Relaxed point defects in MnFe2Ge3 (Cmmm)

Each is one defect in a periodic cell, named by the atoms that it adds and removes. Nearby atoms may have rearranged, and its site needn't be the most stable one. Unless it was free, the lattice is the bulk crystal's, which may come from another functional.

Bi in place of one Mn atom (BiFe16Ge24Mn7, net moment 2 μB), relaxed in r2SCAN:
48
Lattice="4.9491 0 -8.2024 4.9491 0 8.2024 -4.9491 -8.7037 0" pbc="T T T"
Bi 0.011 -8.698 -6.79
Ge 2.633 -5.789 -6.184
Ge 2.325 -2.909 -6.184
Mn 0.005 -8.701 -4.056
Fe 1.246 -6.524 -4.105
Mn 2.479 -4.349 -4.081
Fe 3.713 -2.175 -4.105
Ge 4.954 -4.416 -4.021
Ge 0.005 -4.282 -4.018
Ge 0.007 -7.252 -2.064
Ge 2.492 -5.839 -2.074
Ge 2.467 -2.861 -2.073
Ge 4.956 -1.446 -2.064
Ge -2.463 -8.701 -0.162
Ge 2.473 -8.701 -0.156
Fe 3.716 -6.567 -0.056
Ge 0.005 -4.395 -0.084
Mn 2.48 -4.35 -0.072
Ge 4.954 -4.302 -0.088
Fe 1.245 -2.132 -0.055
Mn 0.005 -8.701 -0.019
Fe -1.247 -6.557 -0.035
Fe 1.258 -6.557 -0.034
Fe 3.702 -2.141 -0.035
Fe 6.207 -2.141 -0.034
Ge 0.005 -7.292 2.028
Ge 2.327 -5.79 2.018
Ge 4.954 -5.74 2.047
Ge 0.005 -2.951 2.048
Ge 2.634 -2.91 2.018
Ge 4.954 -1.407 2.028
Ge -2.492 -8.701 4.038
Ge 2.5 -8.701 4.039
Mn 0.004 -8.701 4.101
Fe -1.245 -6.549 4.076
Fe 1.254 -6.548 4.076
Fe 3.713 -6.524 4.097
Mn 2.479 -4.349 4.122
Fe 1.246 -2.175 4.098
Fe 3.704 -2.149 4.077
Fe 6.203 -2.15 4.077
Ge 0.005 -7.292 6.141
Ge 2.467 -5.837 6.128
Ge 2.492 -2.859 6.129
Ge 4.954 -1.407 6.142
Fe 1.246 -6.566 8.146
Mn 2.48 -4.348 8.13
Fe 3.716 -2.131 8.148

Bi in place of one Fe atom (BiFe15Ge24Mn8, net moment 0.1 μB), relaxed in r2SCAN:
48
Lattice="4.9491 0 -8.2024 4.9491 0 8.2024 -4.9491 -8.7037 0" pbc="T T T"
Bi 1.241 -6.524 -6.843
Ge 2.426 -2.757 -6.173
Ge 5.01 -1.59 -6.174
Mn 0.008 -8.7 -4.12
Fe 1.242 -6.525 -4.095
Mn 2.477 -4.35 -4.121
Fe 3.717 -2.173 -4.097
Ge 4.99 -4.334 -3.42
Ge 2.443 -0.013 -3.418
Ge 0.041 -7.228 -2.096
Ge 2.444 -5.821 -2.096
Ge 2.42 -2.917 -2.087
Ge 5.014 -1.43 -2.087
Ge 4.936 -4.322 -0.672
Ge 2.499 -0.022 -0.67
Fe 1.242 -6.524 -0.056
Fe 1.247 -2.167 -0.054
Fe 3.717 -2.172 -0.077
Fe 6.189 -2.178 -0.054
Mn -4.913 -8.689 -0.024
Fe -1.235 -6.543 -0.04
Fe 3.72 -6.505 -0.04
Mn 7.399 -4.36 -0.023
Ge 0.027 -4.332 -0.021
Mn 2.495 -4.345 -0.049
Mn 4.94 0 -0.049
Ge 7.408 -0.013 -0.022
Ge 0.092 -7.357 2.036
Ge 2.392 -5.693 2.035
Ge 2.509 -2.88 1.993
Ge 4.925 -1.467 1.993
Ge 3.635 -8.007 2.128
Ge -1.153 -5.047 2.127
Ge -2.478 -8.675 3.995
Ge 4.963 -4.375 3.994
Fe 3.717 -2.173 4.032
Fe -1.232 -6.526 4.081
Fe 3.716 -6.525 4.081
Mn 2.496 -4.335 4.075
Fe 1.255 -2.162 4.078
Fe 6.179 -2.183 4.077
Mn 4.938 -0.013 4.075
Fe 1.242 -6.526 4.152
Ge -0.054 -7.272 6.139
Ge 2.537 -5.779 6.14
Ge 2.539 -2.878 6.102
Ge 4.895 -1.469 6.102
Fe 3.717 -2.173 8.143

Bi in place of one Ge atom (BiFe16Ge23Mn8, net moment 0.1 μB), relaxed in r2SCAN:
48
Lattice="4.9491 0 -8.2024 4.9491 0 8.2024 -4.9491 -8.7037 0" pbc="T T T"
Ge -0.089 -7.172 -6.155
Ge 2.48 -5.69 -6.154
Ge 2.48 -2.922 -6.152
Ge 4.86 -1.526 -6.155
Ge -2.469 -8.701 -4.106
Mn -0.01 -8.701 -4.142
Fe -1.238 -6.521 -4.088
Fe 1.235 -6.512 -4.124
Ge 0.005 -4.349 -4.055
Mn 2.48 -4.339 -4.059
Ge 4.954 -4.349 -4.055
Fe 1.249 -2.177 -4.087
Fe 3.711 -2.176 -4.087
Ge 0.002 -7.294 -2.055
Ge 2.48 -5.874 -2.076
Ge 4.951 -1.404 -2.055
Ge 2.48 -2.822 -2.034
Ge 0.005 -4.349 -0.06
Ge 4.954 -4.349 -0.06
Mn 0.08 -8.701 0.016
Ge 2.479 -8.701 -0.014
Mn 4.878 -8.701 0.016
Fe -1.194 -6.458 0.002
Fe 1.253 -6.518 -0.021
Fe 3.706 -6.517 -0.021
Fe 6.154 -6.458 0.002
Mn 2.48 -4.371 -0.048
Fe 1.204 -2.241 0.002
Fe 3.755 -2.24 0.002
Fe 6.202 -2.18 -0.021
Bi -2.47 -8.701 0.792
Ge 0.099 -7.172 2.048
Ge 2.48 -3.009 2.048
Ge 5.049 -1.526 2.048
Ge 2.48 -5.776 2.05
Ge -2.469 -8.701 3.671
Mn 0.02 -8.701 4.061
Fe -1.224 -6.512 4.079
Fe 1.249 -6.521 4.115
Mn 2.48 -4.359 4.144
Fe 1.235 -2.186 4.078
Fe 3.725 -2.186 4.078
Ge 0.008 -7.294 6.147
Ge 2.48 -2.824 6.126
Ge 4.957 -1.404 6.147
Ge 2.48 -5.876 6.169
Mn 2.48 -4.327 8.154
Fe 3.706 -2.18 8.181
